Relaxed structures: amorphous Co55B19P18Zr8

A learned potential made each cell by melting and quenching, and DFT then relaxed it at 0 K.

A cell of the glass, with its volume free (19 B, 55 Co, 18 P and 8 Zr atoms), relaxed in r2SCAN:
100
Lattice="10.2223 0 0 0 10.2223 0 0 0 10.2223" pbc="T T T"
Co 1.104 2.803 0.046
Co 3.205 4.451 0.281
Zr 1.94 7.281 0.353
Co 6.73 4.125 0.469
P 0.906 9.603 0.597
Co 6.505 8.426 0.698
B 6.76 0.196 0.845
Co 9.193 7.177 0.849
Co 3.228 9.904 0.76
P 1.164 4.754 0.947
Co 7.732 1.889 0.977
Co 8.69 9.614 1.039
B 9.595 2.743 1.068
Zr 4.935 2.005 1.186
B 7.904 5.649 1.224
P 2.339 1.656 1.447
B 4.272 8.135 1.4
Co 6 6.332 1.544
B 5.195 9.758 1.616
Co 0.206 1.036 1.815
P 4.778 4.576 1.814
Co 3.618 6.424 2.349
Co 8.661 4.233 2.366
Co 0.295 6.002 2.386
Co 0.297 8.532 2.434
B 7.115 2.935 2.579
B 8.833 2.242 2.674
Co 0.602 3.34 2.73
Co 3.047 3.442 2.732
B 6.892 4.884 2.679
Co 2.676 8.71 2.921
B 9.221 9.961 2.907
Zr 7.916 7.441 3.02
B 1.795 6.96 3.096
Co 5.299 8.178 3.133
Co 4.232 0.181 3.282
Zr 6.933 0.457 3.313
Co 2.083 1.351 3.636
Co 5.501 3.352 3.617
B 4.121 2.005 3.786
B 9.896 4.876 3.811
Co 5.573 5.806 3.837
P 0.833 9.822 4.149
Co 9.737 1.337 4.234
Co 1.757 5.166 4.246
B 1.521 3.061 4.442
Co 7.862 2.847 4.565
Co 8.172 5.426 4.646
Co 8.912 9.215 4.668
Co 3.424 7.305 4.781
Co 0.829 7.647 4.764
P 5.041 9.443 5.039
P 3.897 5.194 5.069
Co 3.312 3.134 5.24
Co 10.12 3.71 5.348
P 6.382 4.404 5.373
B 10.214 5.691 5.435
Co 2.63 9.736 5.442
B 8.109 0.925 5.484
P 8.876 7.304 5.654
Zr 6.141 7.245 5.866
Co 1.215 1.743 6.032
Zr 5.714 1.919 6.039
B 9.324 2.091 6.08
Co 6.951 9.76 6.324
P 3.233 1.331 6.648
Co 2.404 5.626 6.649
P 2.05 7.922 6.569
B 0.601 4.717 6.916
Zr 9.862 9.93 6.93
Co 4.786 4.603 7.079
Co 0.267 6.791 7.099
Co 4.548 9.867 7.227
Zr 8.168 4.826 7.336
Co 7.986 1.623 7.411
Co 3.91 7.337 7.547
Co 2.435 3.252 7.708
Co 8.236 7.773 7.661
Co 10.079 2.987 7.83
B 6.253 0.476 7.939
P 5.87 6.1 8.243
Co 2.188 9.435 8.151
P 1.296 1.349 8.391
Co 6.103 8.29 8.471
P 3.243 5.533 8.645
Co 1.125 5.068 8.838
P 4.356 3.311 8.936
Co 3.438 1.31 8.956
Co 6.173 2.223 8.979
P 9.648 6.539 9.04
Co 7.748 10.01 9.046
P 8.224 2.864 9.222
Co 10.037 8.72 9.223
P 3.949 8.768 9.234
Co 9.662 1.087 9.619
Co 7.416 6.332 9.641
Co 5.361 0.048 9.679
B 8.131 8.204 9.689
Co 4.551 6.798 9.942
Co 9.302 4.572 10.173

A cell of the glass, with its volume free (19 B, 55 Co, 18 P and 8 Zr atoms), relaxed in r2SCAN:
100
Lattice="10.2511 0 0 0 10.2511 0 0 0 10.2511" pbc="T T T"
Co 4.948 3.868 0.084
Co 3.102 8.972 0.236
P 9.768 4.504 0.319
Zr 4.415 1.117 0.407
Zr 0.131 8.992 0.402
Co 4.556 6.941 0.473
Co 7.025 7.39 0.69
Zr 7.463 2.942 0.921
Co 2.754 3.143 1.183
P 5.98 5.385 1.173
Co 1.657 0.908 1.259
P 9.698 1.187 1.304
Co 2.107 6.929 1.359
Co 5.505 9.094 1.509
Co 8.014 10.16 1.777
Co 3.684 5.196 1.932
P 8.855 7.419 1.933
Co 0.264 3.169 1.974
B 1.735 4.759 1.986
B 3.799 8.016 2.026
Co 10.2 5.715 2.144
P 6.27 1.075 2.458
Co 7.61 5.611 2.549
Co 2.157 9.145 2.551
P 3.066 1.645 2.752
Co 5.4 6.791 2.779
B 0.825 7.625 2.758
P 8.869 4.014 3.089
Co 8.219 1.934 3.309
Zr 5.073 3.497 3.325
Co 9.661 8.996 3.265
Co 4.632 0.092 3.488
Co 7.486 7.858 3.601
B 5.561 8.571 3.577
Co 2.375 3.658 3.722
B 0.579 4.541 3.705
B 3.996 5.895 3.741
Co 1.949 6.104 3.654
B 7.884 10.104 3.725
Zr 0.724 0.991 3.926
Co 3.699 7.925 4.175
Co 9.216 5.766 4.511
B 7.138 6.034 4.515
Co 7.307 3.996 4.637
Co 1.271 8.328 4.638
P 2.852 9.868 4.66
B 9.601 7.709 4.838
Co 6.161 1.602 4.964
Co 3.375 1.758 4.961
Co 9.729 3.096 4.994
B 8.418 9.035 4.981
Co 6.476 9.432 5.174
Co 5.641 7.033 5.314
Co 8.595 0.718 5.371
Co 3.677 5.26 5.492
B 7.882 2.464 5.709
Co 1.198 4.754 5.686
P 2.365 6.999 5.825
B 2.955 3.492 5.917
P 5.778 4.938 5.859
Co 8.005 7.367 6.109
Co 9.95 9.197 6.17
Co 4.455 10.241 6.259
B 0.018 0.926 6.375
Co 1.894 0.077 6.517
Co 1.39 2.371 6.474
Co 0.22 6.872 6.499
P 4.774 2.179 6.636
Co 8.856 4.768 6.587
Co 6.673 3.317 7.077
Co 4.013 7.763 7.124
P 6.171 8.316 7.065
B 0.226 3.729 7.185
Co 9.087 2.294 7.326
Zr 6.946 0.545 7.522
B 2.001 3.985 7.589
Co 2.314 5.965 7.647
Co 4.172 4.049 7.856
P 8.95 6.446 8.006
B 9.902 8.372 7.953
Co 3.239 1.578 8.131
Co 10.184 0.079 8.225
Co 1.655 8.483 8.19
P 3.708 9.628 8.239
Zr 6.476 5.917 8.516
Co 0.395 5.074 8.631
Co 8.006 8.347 8.613
P 4.045 6.288 8.747
B 7.729 2.441 8.794
Co 8.427 4.224 8.888
B 6.341 3.449 9.045
Co 5.389 8.659 9.157
P 1.891 0.23 9.329
Zr 0.757 2.501 9.43
B 3.31 3.079 9.477
P 1.315 6.839 9.582
Co 8.524 0.836 9.661
Co 2.656 5.045 9.945
Co 9.268 6.56 10.149
P 7.045 9.587 10.147

A cell of the glass, with its volume free (19 B, 55 Co, 18 P and 8 Zr atoms), relaxed in r2SCAN:
100
Lattice="10.2117 0 0 0 10.2117 0 0 0 10.2117" pbc="T T T"
B 5.928 9.26 0.141
P 1.039 10.092 0.212
P 8.542 7.38 0.378
B 5.509 5.266 0.532
Co 3.929 6.678 0.572
Co 6.483 3.39 0.743
Co 4.004 9.19 0.84
Co 6.363 7.08 0.919
Co 5.495 0.875 1.013
B 8.902 0.559 1.144
Co 0.12 6.376 1.132
Co 7.65 9.276 1.071
Co 8.94 2.704 1.32
B 0.806 2.935 1.314
Co 8.223 5.065 1.275
Co 10.047 8.81 1.43
Co 1.939 4.643 1.53
Co 4.251 4.194 1.675
Co 2.145 7.576 1.91
Co 0.377 1.052 1.997
B 10.081 4.567 1.994
B 5.878 9.322 2.005
Zr 2.881 1.777 2.414
Co 7.344 1.179 2.546
P 5.499 2.606 2.482
B 7.586 3.29 2.588
B 6.862 7.917 2.621
Co 4.712 7.714 2.749
Co 8.644 6.907 2.788
P 3.222 9.337 2.836
P 3.315 5.809 2.856
Zr 6.151 5.361 3.006
B 0.361 7.647 2.962
Co 0.659 3.241 3.354
Co 1.21 9.382 3.498
Co 0.697 5.764 3.583
Zr 8.893 9.58 3.596
Co 5.121 0.903 3.766
Co 8.745 4.487 3.754
Co 6.4 9.181 4.027
P 0.845 1.199 4.239
Co 4.364 3.349 4.151
Co 8.95 1.998 4.267
Co 6.758 2.869 4.422
Co 2.662 7.491 4.384
B 4.493 8.949 4.375
P 7.45 7.237 4.571
B 7.005 0.775 4.669
Co 2.53 4.83 4.749
Co 3.009 0.034 4.869
Co 2.313 2.446 5.132
Co 5.29 7.184 5.109
Co 0.165 7.828 5.072
B 4.125 1.653 5.289
P 4.661 5.047 5.506
Co 6.828 5.2 5.648
Co 9.017 6.183 5.726
P 8.348 3.691 5.945
Co 0.36 4.117 5.923
B 3.897 8.354 5.914
Co 0.048 10.206 5.854
P 1.251 6.156 6.01
Co 5.238 10.099 6.056
Co 7.714 1.454 6.421
Co 1.995 8.792 6.45
Co 4.251 3.125 6.621
Co 3.336 6.547 6.594
B 2.224 3.612 6.664
Zr 7.72 9.003 6.654
P 5.665 1.559 7.325
B 3.747 9.347 7.283
P 0.106 8.616 7.434
Zr 2.459 1.119 7.528
P 7.021 6.518 7.45
Co 5.207 5.316 7.619
Co 5.121 7.891 7.565
P 9.462 0.835 7.687
Co 6.694 3.46 7.707
Co 9.141 3.03 7.866
Co 1.794 5.207 7.992
P 0.991 3.157 8.19
B 3.114 3.537 8.203
Zr 9.527 6.3 8.399
B 4.09 6.54 8.626
Co 4.905 10.06 8.755
Co 4.683 2.472 9.029
Co 7.062 8.217 9.056
Zr 2.332 8.291 9.07
B 5.567 4.189 9.268
Co 9.377 9.398 9.271
Zr 7.416 1.126 9.388
Co 7.003 5.502 9.356
P 8.237 3.763 9.622
Co 3.698 4.752 9.594
B 4.981 7.949 9.597
Co 0.062 1.593 9.656
Co 2.325 2.767 10.029
Co 0.185 4.177 9.982
P 1.743 5.971 10.029
P 3.559 0.962 10.154

A cell of the glass, with its volume free (19 B, 55 Co, 18 P and 8 Zr atoms), relaxed in r2SCAN:
100
Lattice="10.2508 0 0 0 10.2508 0 0 0 10.2508" pbc="T T T"
Co 0.74 0.033 0.073
Co 5.042 8.146 0.118
Co 7.661 2.703 0.706
B 9.674 1.976 0.753
P 6.159 4.294 0.931
Co 0.41 4.391 0.952
Co 4.445 5.716 1.09
B 8.37 8.169 1.064
Co 3.061 9.478 1.085
B 9.336 9.609 1.154
P 2.227 5.588 1.311
B 1.967 1.071 1.377
Co 7.187 9.697 1.578
B 8.373 1.035 1.654
Zr 3.457 3.233 1.651
B 8.74 4.396 1.737
Co 9.228 6.334 1.713
B 0.922 2.474 1.921
Zr 6.64 6.869 2.082
P 3.994 7.688 2.147
Zr 1.166 7.96 2.075
Co 0.023 0.594 2.342
Co 5.857 1.622 2.253
P 3.761 0.787 2.525
Co 9.285 2.78 2.641
Co 5.11 9.43 2.567
Co 5.658 4.197 3.034
Co 8.927 8.786 3.036
Co 3.404 5.906 3.324
P 7.286 2.852 3.39
Co 1.971 1.671 3.502
Zr 0.763 4.547 3.617
Co 7.928 0.767 3.683
Co 8.234 4.906 3.686
P 9.212 6.839 3.787
P 6.88 9.05 3.795
P 0.541 10.243 4.273
P 6.2 5.71 4.438
Co 5.294 7.663 4.39
Zr 5.035 1.922 4.633
P 1.88 6.808 4.566
P 2.819 3.346 4.66
Zr 3.051 9.307 4.812
Co 0.273 8.147 4.891
Co 6.913 3.763 5.463
Co 4.516 4.464 5.461
Co 0.093 2.177 5.566
Co 8.71 9.692 5.574
P 7.772 1.629 5.68
Co 6.175 9.876 5.683
P 9.181 4.22 5.821
Co 2.522 1.474 5.948
Co 8.549 6.408 5.857
Co 3.404 6.562 6.025
Co 0.654 5.921 6.208
Co 0.654 10.079 6.447
Co 6.076 6.174 6.53
P 4.96 8.061 6.482
B 9.582 8.053 6.64
P 4.435 0.625 6.732
Co 2.252 3.842 6.774
B 5.775 3.914 7.088
Co 7.522 8.293 7.115
Co 1.301 7.969 7.333
Co 6.407 1.643 7.352
Co 8.931 1.263 7.535
Co 4.194 2.684 7.529
Co 7.72 4.691 7.656
P 2.205 5.819 7.751
Co 2.745 9.906 7.756
Co 1.183 1.508 7.909
Co 4.379 5.171 7.936
B 7.361 6.602 8.132
Co 5.437 9.435 8.109
Co 9.356 6.716 8.202
Co 9.498 9.353 8.229
B 7.423 10.102 8.22
Zr 0.09 4.021 8.296
Co 3.609 7.647 8.32
B 5.739 7.388 8.401
B 2.455 2.816 8.608
P 7.881 2.682 8.822
Co 5.888 3.517 9.149
B 10.006 1.512 9.264
B 3.988 2.843 9.506
B 4.405 6.37 9.543
P 1.875 8.665 9.536
B 3.852 9.485 9.455
Co 2.758 4.508 9.619
Co 1.458 6.539 9.61
Co 7.301 8.458 9.56
Co 3.004 1.094 9.689
Co 6.317 5.959 9.681
Co 8.45 0.52 9.915
Zr 5.645 0.929 10.09
Co 8.408 4.805 10.055
B 9.92 6.017 10.055
Co 9.906 8.073 10.144
Co 1.213 2.455 10.193
B 8.244 6.788 10.171
